Relaxed structures from a DFT study of the reaction O-H* + HfCp(NMe2)3 → O-Hf(C5H5)(NMe2)2* + HNMe2 (first ligand exchange) on α-cristobalite SiO2(101) with 4.9 single silanols per nm²

They can include metastable forms and reference structures, such as a clean host or a free molecule. Learned potentials proposed many of the starting structures, and made any amorphous part.

A slab (C9H32HfN2O64Si32), relaxed in r2SCAN+rVV10 with the first 40 atoms held:
140
Lattice="12.8567 0 0 -2.0524 12.6918 0 0 0 27.5" pbc="T T F"
H 7.08 2.814 6
H 3.353 5.987 6
H -0.375 9.16 6
H 8.755 12.333 6
H 1.73 0.184 6.474
H 10.859 3.357 6.474
H 7.132 6.53 6.474
H 3.405 9.703 6.474
O 5.86 1.102 7.332
O 2.133 4.275 7.332
O 11.262 7.448 7.332
O 7.535 10.621 7.332
Si 6.589 2.542 7.355
Si 2.862 5.715 7.355
Si -0.866 8.888 7.355
Si 8.264 12.061 7.355
Si 2.254 0.295 7.843
O 9.267 0.518 7.773
Si 11.383 3.467 7.843
O 5.539 3.691 7.773
Si 7.656 6.64 7.843
O 1.812 6.864 7.773
Si 3.929 9.813 7.843
O 10.941 10.037 7.773
O 0 2.816 7.898
O 9.129 5.989 7.898
O 5.402 9.162 7.898
O 1.675 12.335 7.898
Si 5.232 0.017 8.345
O 2.383 1.84 8.29
Si 1.505 3.19 8.345
O 11.512 5.013 8.29
Si 10.634 6.363 8.345
O 7.785 8.186 8.29
Si 6.907 9.536 8.345
O 4.058 11.358 8.29
O 7.806 2.577 8.414
O 4.078 5.75 8.414
O 0.351 8.923 8.414
O 9.481 12.096 8.414
Si 9.107 1.721 8.849
O 10.407 2.678 8.862
Si 5.378 4.89 8.851
O 6.679 5.848 8.863
Si 1.65 8.065 8.853
O 2.953 9.019 8.864
Si 10.782 11.238 8.855
O -0.775 12.196 8.863
O 5.247 0.669 9.815
O 1.529 3.833 9.824
O 10.649 7.006 9.824
O 6.893 10.171 9.83
O 8.928 1.148 10.345
O 5.195 4.293 10.342
O 1.45 7.489 10.35
O 10.608 10.672 10.361
O 0.05 2.189 11.236
O 9.15 5.384 11.248
O 1.743 11.698 11.241
Si 4.574 0.429 11.255
Si 0.845 3.6 11.26
Si 9.965 6.784 11.263
O 5.446 8.554 11.31
Si 6.231 9.972 11.29
O 3.54 1.632 11.572
O -0.167 4.815 11.583
O 8.97 8.01 11.594
O 5.233 11.193 11.627
Si 9.387 1.389 11.878
Si 5.652 4.525 11.878
Si 1.921 7.699 11.887
Si 11.07 10.896 11.9
O 3.384 7.073 12.135
O 10.852 0.772 12.157
O 9.521 2.962 12.227
O 7.12 3.918 12.164
O 5.768 6.096 12.212
O -0.317 10.298 12.179
O 2.045 9.266 12.255
O -1.68 12.465 12.267
O 5.727 0.476 12.379
Si 12.399 1.151 12.379
O 1.995 3.608 12.401
Si 8.665 4.321 12.378
O 11.123 6.785 12.395
Si 4.927 7.463 12.396
O 7.419 9.996 12.39
Si 1.24 10.657 12.385
Si 3.323 2.744 12.73
Si -0.408 5.925 12.74
Si 8.733 9.128 12.743
O 8.32 0.645 12.824
O 4.588 3.748 12.823
O 0.857 6.928 12.836
O 10.009 10.119 12.845
Si 5.003 12.316 12.783
O -0.223 1.839 13.842
O 1.51 11.334 13.847
O 8.901 4.982 13.851
O 5.109 8.04 13.901
O 3.001 2.004 14.149
O -0.756 5.185 14.15
H 2.435 11.321 14.136
H 0.684 1.791 14.177
H 9.815 4.957 14.17
H 6.016 8.235 14.169
O 8.386 8.404 14.163
O 4.734 11.662 14.211
H 3.37 1.122 14.278
H -0.385 4.307 14.293
H 8.731 7.515 14.305
H 8.478 12.109 14.603
H 7.32 1.76 14.901
H 5.667 2.394 14.952
H 7.505 10.79 15.249
H 10.194 1.721 15.516
C 8.003 11.728 15.518
C 6.521 2.095 15.573
H 3.486 9.354 15.747
H 6.894 2.993 16.084
Hf 5.139 12.058 16.143
N 7.059 12.686 16.061
H 8.801 11.479 16.235
C 9.749 1.244 16.403
N 6.154 1.054 16.533
H 6.044 9.075 16.465
C 3.957 9.853 16.581
H 9.03 1.936 16.842
H 4.238 1.868 16.867
C 5.318 9.714 16.948
H 10.563 1.096 17.129
C 5.122 1.529 17.425
H 2.335 11.112 17.431
C 3.362 10.777 17.463
H 5.474 2.386 18.017
H 4.811 0.747 18.115
C 5.562 10.544 18.069
C 4.355 11.213 18.379
H 6.504 10.66 18.582
H 4.218 11.928 19.176

A slab (C9H32HfN2O64Si32), relaxed in r2SCAN+rVV10 with the first 40 atoms held:
140
Lattice="12.8567 0 0 -2.0524 12.6918 0 0 0 27.5" pbc="T T F"
H 7.08 2.814 6
H 3.353 5.987 6
H -0.375 9.16 6
H 8.755 12.333 6
H 1.73 0.184 6.474
H 10.859 3.357 6.474
H 7.132 6.53 6.474
H 3.405 9.703 6.474
O 5.86 1.102 7.332
O 2.133 4.275 7.332
O 11.262 7.448 7.332
O 7.535 10.621 7.332
Si 6.589 2.542 7.355
Si 2.862 5.715 7.355
Si -0.866 8.888 7.355
Si 8.264 12.061 7.355
Si 2.254 0.294 7.843
O 9.266 0.518 7.774
Si 11.383 3.467 7.843
O 5.539 3.691 7.774
Si 7.656 6.64 7.843
O 1.812 6.864 7.774
Si 3.929 9.813 7.843
O 10.942 10.037 7.774
O 0 2.816 7.898
O 9.129 5.989 7.898
O 5.402 9.162 7.898
O 1.675 12.335 7.898
Si 5.232 0.017 8.345
O 2.383 1.84 8.29
Si 1.505 3.19 8.345
O 11.512 5.013 8.29
Si 10.634 6.363 8.345
O 7.785 8.186 8.29
Si 6.907 9.536 8.345
O 4.058 11.358 8.29
O 7.806 2.577 8.414
O 4.078 5.75 8.414
O 0.351 8.923 8.414
O 9.48 12.096 8.414
Si 9.108 1.721 8.851
O 10.408 2.678 8.864
Si 5.376 4.891 8.86
O 6.68 5.846 8.864
Si 1.649 8.064 8.853
O 2.954 9.017 8.865
Si 10.777 11.238 8.85
O -0.774 12.19 8.865
O 5.222 0.624 9.847
O 1.536 3.872 9.798
O 10.663 7.005 9.823
O 6.955 10.167 9.824
O 10.551 10.669 10.344
O 8.937 1.156 10.355
O 5.186 4.335 10.37
O 1.443 7.49 10.35
O 0.137 2.148 11.176
Si 0.877 3.591 11.234
O 9.183 5.352 11.228
O 5.475 8.506 11.224
Si 4.603 0.395 11.325
Si 9.988 6.758 11.261
Si 6.27 9.92 11.255
O 1.755 11.678 11.345
O -0.185 4.76 11.58
O 8.982 7.973 11.6
O 5.261 11.14 11.56
O 3.604 1.609 11.696
Si 9.422 1.378 11.885
Si 5.649 4.532 11.913
Si 1.912 7.683 11.888
Si 11.058 10.865 11.868
O 10.904 0.794 12.134
O 3.393 7.081 12.112
O -0.343 10.21 12.059
O 7.128 3.933 12.154
Si 12.461 1.145 12.34
O 9.514 2.945 12.267
O 2.045 3.644 12.338
O 5.768 6.101 12.301
O 2.022 9.233 12.307
O -1.658 12.431 12.253
O 5.802 0.407 12.416
Si 8.674 4.318 12.374
O 11.143 6.755 12.395
Si 4.931 7.478 12.359
O 7.413 9.93 12.399
Si 1.183 10.614 12.434
Si -0.398 5.875 12.736
Si 5.085 12.244 12.735
O 8.384 0.578 12.827
Si 3.324 2.761 12.808
O 0.877 6.867 12.833
Si 8.748 9.087 12.753
O 10.003 10.105 12.84
O 4.616 3.745 12.879
O -0.137 1.885 13.774
O 8.91 5.018 13.832
O 5.107 8.209 13.814
O 1.33 11.21 13.909
H 0.799 1.962 14.036
O -0.738 5.134 14.148
H 4.863 10.512 14.102
O 2.828 2.159 14.215
H -0.435 4.223 14.239
H 9.82 4.978 14.159
H 6.001 8.198 14.182
O 8.437 8.353 14.174
O 4.948 11.472 14.159
H 8.724 7.436 14.262
H 1.367 0.022 14.916
H 3.255 1.496 14.861
H 10.74 11.687 14.903
H 3.047 8.839 15.207
H 5.712 0.47 15.338
C -1.377 12.158 15.562
H 5.27 2.129 15.767
Hf 1.279 11.335 15.881
C 5.192 1.078 16.081
C 2.746 9.35 16.11
H 0.155 0.204 16.186
N 3.792 0.671 16.195
H 4.325 10.908 16.351
N -0.664 11.171 16.36
H 10.532 9.886 16.455
H 0.866 8.302 16.679
C 3.428 10.433 16.719
C 1.6 9.065 16.891
H 5.726 0.979 17.037
H 3.151 2.526 16.984
C -1.587 10.359 17.118
C 3.121 1.456 17.228
H 2.075 1.159 17.319
H -1.065 9.573 17.659
H 10.71 10.964 17.845
C 2.708 10.81 17.877
C 1.581 9.968 17.983
H 3.6 1.326 18.209
H 2.968 11.615 18.549
H 0.828 10.02 18.753

A slab (C9H32HfN2O64Si32), relaxed in r2SCAN+rVV10 with the first 40 atoms held:
140
Lattice="12.8567 0 0 -2.0524 12.6918 0 0 0 27.5" pbc="T T F"
H 7.08 2.814 6
H 3.353 5.987 6
H -0.375 9.16 6
H 8.755 12.333 6
H 1.73 0.184 6.474
H 10.859 3.357 6.474
H 7.132 6.53 6.474
H 3.405 9.703 6.474
O 5.86 1.102 7.332
O 2.133 4.275 7.332
O 11.262 7.448 7.332
O 7.535 10.621 7.332
Si 6.589 2.542 7.355
Si 2.862 5.715 7.355
Si -0.866 8.888 7.355
Si 8.264 12.061 7.355
Si 2.254 0.294 7.843
O 9.266 0.518 7.774
Si 11.383 3.467 7.843
O 5.539 3.691 7.774
Si 7.656 6.64 7.843
O 1.812 6.864 7.774
Si 3.929 9.813 7.843
O 10.942 10.037 7.774
O 0 2.816 7.898
O 9.129 5.989 7.898
O 5.402 9.162 7.898
O 1.675 12.335 7.898
Si 5.232 0.017 8.345
O 2.383 1.84 8.29
Si 1.505 3.19 8.345
O 11.512 5.013 8.29
Si 10.634 6.363 8.345
O 7.785 8.186 8.29
Si 6.907 9.536 8.345
O 4.058 11.358 8.29
O 7.806 2.577 8.414
O 4.078 5.75 8.414
O 0.351 8.923 8.414
O 9.48 12.096 8.414
Si 9.109 1.72 8.85
Si 10.772 11.239 8.841
O 10.408 2.679 8.861
Si 5.377 4.891 8.85
O 6.679 5.847 8.863
Si 1.653 8.064 8.857
O 2.95 9.026 8.863
O -0.772 12.184 8.868
O 5.233 0.635 9.842
O 1.541 3.847 9.816
O 10.668 7.012 9.819
O 6.929 10.149 9.833
O 8.959 1.138 10.347
O 5.186 4.299 10.341
O 10.488 10.669 10.322
O 1.505 7.491 10.365
O 0.15 2.16 11.245
Si 4.642 0.445 11.331
Si 0.892 3.598 11.264
O 9.202 5.404 11.274
Si 10.006 6.805 11.272
Si 6.291 9.989 11.304
O 5.437 8.617 11.381
O 1.801 11.723 11.392
O -0.145 4.785 11.609
O 9.011 8.033 11.585
O 5.34 11.262 11.576
O 3.63 1.657 11.682
Si 11.065 10.851 11.813
Si 9.471 1.402 11.862
Si 5.711 4.551 11.853
Si 1.97 7.692 11.906
O -0.331 10.164 11.865
O 10.933 0.765 12.121
O 7.169 3.898 12.073
O 9.602 2.978 12.174
O 5.838 6.125 12.164
O 3.44 7.104 12.203
O -1.601 12.406 12.212
O 2.044 9.261 12.3
Si 1.147 10.6 12.338
O 5.828 0.488 12.425
Si 12.488 1.101 12.362
O 2.058 3.64 12.384
Si 8.702 4.308 12.361
O 11.184 6.802 12.382
O 7.481 9.993 12.4
Si 5 7.477 12.451
Si -0.371 5.919 12.748
O 8.418 0.688 12.848
Si 3.394 2.825 12.781
O 0.911 6.902 12.843
Si 8.797 9.125 12.767
Si 5.125 12.339 12.77
O 4.67 3.812 12.854
O 10.082 10.11 12.858
O -0.129 1.742 13.843
O 1.08 11.221 13.849
O 8.822 4.89 13.869
O 5.405 7.902 13.954
H 0.786 1.75 14.157
O 3.022 2.214 14.246
H 9.699 5.14 14.182
O -0.709 5.212 14.174
O 8.64 8.41 14.209
O 4.971 11.587 14.165
H -0.394 4.312 14.307
H 7.811 7.935 14.345
H 0.424 10.826 14.429
H 4.984 8.565 14.553
H 3.703 1.813 14.792
H 2.488 9.607 15.059
H 6.903 10.124 15.197
H 2.919 7.907 15.265
H 6.036 1.574 15.405
H 2.031 12.405 15.402
H 8.253 11.195 15.549
C 2.918 8.889 15.76
C 7.482 10.568 16.017
N 4.266 9.292 16.143
Hf 4.794 11.304 16.099
C 5.796 0.896 16.214
C 2.71 12.616 16.217
H 7.981 9.74 16.534
H 4.892 7.326 16.61
H 2.249 8.808 16.631
N 6.626 11.333 16.916
C 4.848 8.324 17.066
H 5.862 8.618 17.34
C 6.514 0.771 17.422
C 2.791 11.897 17.436
H 8.13 12.638 17.61
H 7.374 1.359 17.705
H 2.144 11.087 17.739
H 4.257 8.239 17.989
C 7.382 11.927 17.99
C 3.88 12.415 18.175
H 7.925 11.16 18.559
H 6.727 12.455 18.683
H 4.214 12.064 19.14
